Relaxed structures from a DFT study of CF2O adsorbed on Co(0001)

They can include metastable forms and reference structures, such as a clean host or a free molecule. Learned potentials proposed many of the starting structures, and made any amorphous part.

A slab (CCo64F2O, net moment 103.8 μB), relaxed in rev-vdW-DF2 with the first 32 atoms held:
68
Lattice="9.913 0 0 -4.9565 8.5849 0 0 0 22.5" pbc="T T F"
Co 0 1.431 6
Co 2.478 1.431 6
Co 4.957 1.431 6
Co 7.435 1.431 6
Co -1.239 3.577 6
Co 1.239 3.577 6
Co 3.717 3.577 6
Co 6.196 3.577 6
Co -2.478 5.723 6
Co 0 5.723 6
Co 2.478 5.723 6
Co 4.957 5.723 6
Co -3.717 7.87 6
Co -1.239 7.87 6
Co 1.239 7.87 6
Co 3.717 7.87 6
Co 1.239 0.715 8.001
Co 3.717 0.715 8.001
Co 6.196 0.715 8.001
Co 8.674 0.715 8.001
Co 0 2.862 8.001
Co 2.478 2.862 8.001
Co 4.957 2.862 8.001
Co 7.435 2.862 8.001
Co -1.239 5.008 8.001
Co 1.239 5.008 8.001
Co 3.717 5.008 8.001
Co 6.196 5.008 8.001
Co -2.478 7.154 8.001
Co 0 7.154 8.001
Co 2.478 7.154 8.001
Co 4.957 7.154 8.001
Co 0.011 1.423 10.032
Co 2.494 1.433 10.035
Co 4.967 1.427 10.034
Co 7.446 1.426 10.04
Co -1.23 3.573 10.037
Co 1.251 3.571 10.03
Co 3.729 3.585 10.044
Co 6.206 3.576 10.039
Co -2.47 5.724 10.033
Co 0.007 5.724 10.03
Co -3.702 7.869 10.007
Co -1.221 7.87 10.037
Co 1.257 7.861 10.046
Co 2.492 5.722 10.067
Co 4.959 5.721 10.06
Co 3.724 7.858 10.059
Co 1.254 0.717 11.965
Co 3.732 0.718 11.977
Co 6.2 0.71 11.973
Co 8.68 0.725 11.977
Co 0.001 2.851 11.971
Co 2.478 2.855 11.973
Co 4.962 2.86 11.973
Co 7.439 2.857 11.978
Co -1.243 5.003 11.972
Co 1.193 4.977 11.958
Co 6.215 4.999 11.978
Co -0.003 7.147 11.975
Co -2.464 7.157 11.965
Co 5.024 7.184 12.002
Co 3.708 4.994 12.065
Co 2.465 7.142 12.062
O 3.333 6.219 13.634
C 4.495 6.89 13.845
F 5.362 6.13 14.61
F 4.268 8.029 14.598

A slab (CCo64F2O, net moment 103.9 μB), relaxed in rev-vdW-DF2 with the first 32 atoms held:
68
Lattice="9.913 0 0 -4.9565 8.5849 0 0 0 22.5" pbc="T T F"
Co 0 1.431 6
Co 2.478 1.431 6
Co 4.957 1.431 6
Co 7.435 1.431 6
Co -1.239 3.577 6
Co 1.239 3.577 6
Co 3.717 3.577 6
Co 6.196 3.577 6
Co -2.478 5.723 6
Co 0 5.723 6
Co 2.478 5.723 6
Co 4.957 5.723 6
Co -3.717 7.87 6
Co -1.239 7.87 6
Co 1.239 7.87 6
Co 3.717 7.87 6
Co 1.239 0.715 8.001
Co 3.717 0.715 8.001
Co 6.196 0.715 8.001
Co 8.674 0.715 8.001
Co 0 2.862 8.001
Co 2.478 2.862 8.001
Co 4.957 2.862 8.001
Co 7.435 2.862 8.001
Co -1.239 5.008 8.001
Co 1.239 5.008 8.001
Co 3.717 5.008 8.001
Co 6.196 5.008 8.001
Co -2.478 7.154 8.001
Co 0 7.154 8.001
Co 2.478 7.154 8.001
Co 4.957 7.154 8.001
Co 0.01 1.424 10.042
Co 2.49 1.425 10.04
Co 4.967 1.425 10.042
Co 7.445 1.425 10.042
Co -1.228 3.571 10.041
Co 1.25 3.571 10.041
Co 3.728 3.571 10.042
Co 6.206 3.571 10.042
Co -2.467 5.717 10.041
Co 0.011 5.717 10.041
Co 2.489 5.717 10.041
Co 4.967 5.716 10.04
Co -3.706 7.863 10.039
Co -1.228 7.863 10.041
Co 1.25 7.863 10.041
Co 3.728 7.864 10.042
Co 1.25 0.71 11.978
Co 3.724 0.711 11.984
Co 6.201 0.71 11.983
Co 8.682 0.711 11.988
Co 0.009 2.858 11.982
Co 2.486 2.856 11.984
Co 4.964 2.858 11.984
Co 7.442 2.859 11.983
Co -1.231 5.004 11.983
Co 1.247 5.003 11.983
Co 3.726 5.004 11.984
Co 6.203 5.005 11.984
Co 0.007 7.149 11.983
Co 2.486 7.148 11.982
Co 4.966 7.148 11.978
Co -2.472 7.15 11.984
O 8.618 0.752 15.173
C 9.619 0.158 15.38
F 0.916 0.687 15.519
F 4.777 7.427 15.518
